Relaxed surfaces of LiNi3Ga4 (R-3m)

Miller indices refer to the conventional cell with roughly a = 4.2 Å, c = 20.4 Å. A slab's termination, or an adsorbate's site, needn't be the most stable one. Unless it was free, the lattice is the bulk crystal's, which may come from another functional.

A (11-20) slab with H added as an adsorbate (16 Ga, 1 H, 4 Li and 12 Ni atoms), relaxed in RPBE with the first 16 atoms held:
33
Lattice="7.2676 0 0 -2.4285 6.8594 0 0 0 20.3617" pbc="T T F"
Li 0 0 4.8
Ga 0.027 2.641 5.626
Ga 4.812 4.218 5.626
Ga 2.481 0.902 5.662
Ga 2.358 5.958 5.662
Ni 2.42 3.43 5.848
Ni 4.89 1.678 5.885
Ni -0.051 5.181 5.885
Ga 6.133 0.739 7.699
Ga -1.294 6.12 7.699
Ga 3.568 2.538 7.834
Ga 1.271 4.321 7.834
Ni 3.634 0 7.915
Li -1.214 3.43 7.903
Ni 1.147 1.79 8.103
Ni 3.692 5.069 8.103
Ni 4.883 1.659 9.752
Ni -0.003 5.21 9.827
Li 0.029 0.002 9.974
Ni 2.399 3.459 9.978
Ga 2.4 6.013 10.017
Ga 2.467 0.922 10.052
Ga -0.078 2.674 10.127
Ga 4.95 4.183 10.139
Ni 3.588 0.022 12.024
Ni 3.757 5.094 11.977
Ni 1.102 1.836 12.055
Ga 5.997 0.765 12.207
Ga 3.622 2.541 12.192
Ga 1.37 4.426 12.162
Ga -1.215 6.134 12.303
Li -1.141 3.412 13.036
H 0.808 2.974 13.206

A (11-20) slab with H added as an adsorbate (16 Ga, 1 H, 4 Li and 12 Ni atoms), relaxed in RPBE with the first 16 atoms held:
33
Lattice="7.2676 0 0 -2.4285 6.8594 0 0 0 20.3617" pbc="T T F"
Li 0 0 4.8
Ga 0.027 2.641 5.626
Ga 4.812 4.218 5.626
Ga 2.481 0.902 5.662
Ga 2.358 5.958 5.662
Ni 2.42 3.43 5.848
Ni 4.89 1.678 5.885
Ni -0.051 5.181 5.885
Ga 6.133 0.739 7.699
Ga -1.294 6.12 7.699
Ga 3.568 2.538 7.834
Ga 1.271 4.321 7.834
Ni 3.634 0 7.915
Li -1.214 3.43 7.903
Ni 1.147 1.79 8.103
Ni 3.692 5.069 8.103
Ni -0.092 5.235 9.743
Ni 4.922 1.612 9.811
Ga 2.462 0.905 10.047
Ni 2.414 3.416 9.993
Ga 2.324 5.942 10.019
Li 4.827 6.844 9.961
Ga -0.068 2.694 10.124
Ga 4.914 4.138 10.153
Ni 3.572 0.013 12.025
Ni 3.711 5.091 11.973
Ni 1.083 1.816 12.06
Ga 5.947 0.703 12.178
Ga 1.275 4.37 12.201
Ga -1.189 6.022 12.21
Ga 3.529 2.538 12.276
Li -1.181 3.375 13.077
H -0.059 1.713 13.2

A (11-20) slab with CO added as an adsorbate (1 C, 16 Ga, 4 Li, 12 Ni and 1 O atoms), relaxed in RPBE with the first 16 atoms held:
34
Lattice="7.2676 0 0 -2.4285 6.8594 0 0 0 20.3617" pbc="T T F"
Li 0 0 4.8
Ga 0.027 2.641 5.626
Ga 4.812 4.218 5.626
Ga 2.481 0.902 5.662
Ga 2.358 5.958 5.662
Ni 2.42 3.43 5.848
Ni 4.89 1.678 5.885
Ni -0.051 5.181 5.885
Ga 6.133 0.739 7.699
Ga -1.294 6.12 7.699
Ga 3.568 2.538 7.834
Ga 1.271 4.321 7.834
Ni 3.634 0 7.915
Li -1.214 3.43 7.903
Ni 1.147 1.79 8.103
Ni 3.692 5.069 8.103
Ni 4.898 1.65 9.741
Ni -0.069 5.245 9.746
Li 7.257 0.006 9.966
Ga 2.454 0.92 10.046
Ni 2.351 3.418 10.045
Ga 2.361 5.978 10
Ga 4.919 4.18 10.117
Ga -0.087 2.676 10.23
Ni 3.693 5.124 11.945
Ni 3.629 0.029 11.961
Ga 5.973 0.805 12.202
Ga 3.667 2.567 12.159
Ga 1.239 4.435 12.177
Ga -1.176 5.993 12.176
Ni 1.098 1.866 12.313
Li -1.194 3.421 13.192
C 1.302 1.82 14.077
O 1.373 1.782 15.238

A (11-20) slab (16 Ga, 4 Li and 12 Ni atoms), relaxed in RPBE with the first 16 atoms held:
32
Lattice="7.2676 0 0 -2.4285 6.8594 0 0 0 20.3617" pbc="T T F"
Li 0 0 4.8
Ga 0.027 2.641 5.626
Ga 4.812 4.218 5.626
Ga 2.481 0.902 5.662
Ga 2.358 5.958 5.662
Ni 2.42 3.43 5.848
Ni 4.89 1.678 5.885
Ni -0.051 5.181 5.885
Ga 6.133 0.739 7.699
Ga -1.294 6.12 7.699
Ga 3.568 2.538 7.834
Ga 1.271 4.321 7.834
Ni 3.634 0 7.915
Li -1.214 3.43 7.903
Ni 1.147 1.79 8.103
Ni 3.692 5.069 8.103
Ni 4.907 1.634 9.762
Ni -0.075 5.219 9.762
Ni 2.414 3.428 9.943
Ga 2.483 0.893 10.039
Ga 2.35 5.961 10.036
Li 4.834 6.855 9.969
Ga -0.077 2.688 10.171
Ga 4.91 4.162 10.173
Ni 1.151 1.748 11.994
Ni 3.678 5.108 11.99
Ni 1.209 6.856 12.024
Ga 3.557 2.527 12.221
Ga 1.274 4.325 12.218
Ga 6.027 0.78 12.266
Ga -1.189 6.073 12.257
Li 6.051 3.426 13.073
